Relaxed surfaces of CoIrP4 (P21)

Miller indices refer to the conventional cell with roughly a = 5.6 Å, b = 5.7 Å, c = 5.7 Å, beta = 113.2°. A slab's termination, or an adsorbate's site, needn't be the most stable one. Unless it was free, the lattice is the bulk crystal's, which may come from another functional.

A (100) slab (4 Co, 4 Ir and 16 P atoms), relaxed in r2SCAN:
24
Lattice="5.6841 0 0 0 5.7431 0 0 0 23.2151" pbc="T T F"
P 3.602 0.24 7.339
P 5.023 3.236 7.439
Ir 2.905 2.36 7.807
Co 5.629 5.226 7.919
P 0.719 1.59 7.985
P 2.083 4.542 7.989
P 3.521 1.796 9.892
P 4.925 4.587 9.879
Ir 5.679 1.027 10.192
Co 2.842 3.882 10.194
P 2.181 0.261 10.736
P 0.707 3.223 10.843
P 3.55 3.876 12.372
P 5.023 1.095 12.479
Ir 2.837 0.33 13.023
Co 0 3.217 13.021
P 2.083 2.513 13.336
P 0.679 5.303 13.323
P 4.925 2.558 15.227
P 3.561 5.509 15.23
Co 2.787 1.873 15.297
Ir 0.062 4.74 15.408
P 2.181 3.864 15.776
P 0.76 1.117 15.876

A (001) slab (4 Co, 4 Ir and 16 P atoms), relaxed in r2SCAN with the first 12 atoms held:
24
Lattice="5.6621 0 0 0 5.6841 0 0 0 23.5312" pbc="T T F"
P 2.839 0.723 9.937
P 5.486 2.105 10.193
Co 1.972 2.854 10.288
Co 4.903 0.012 10.726
P 1.389 4.947 10.821
P 4.036 3.565 11.076
P 1.661 2.179 12.455
P 4.365 0.685 12.777
Ir 0.885 5.676 12.946
Ir 3.765 2.834 13.362
P 0.285 3.527 13.532
P 2.989 5.021 13.854
P 3.878 2.184 7.349
P 0.909 0.685 7.498
Ir 3.077 0.042 7.751
Ir 0.23 2.797 8.122
P 2.414 3.564 8.156
P 5.207 5.036 8.509
P 0.537 0.759 15.435
Co 5.444 2.945 15.525
P 3.327 2.086 15.617
Co 2.631 5.642 15.844
P 4.672 4.953 16.032
P 1.749 3.615 16.085
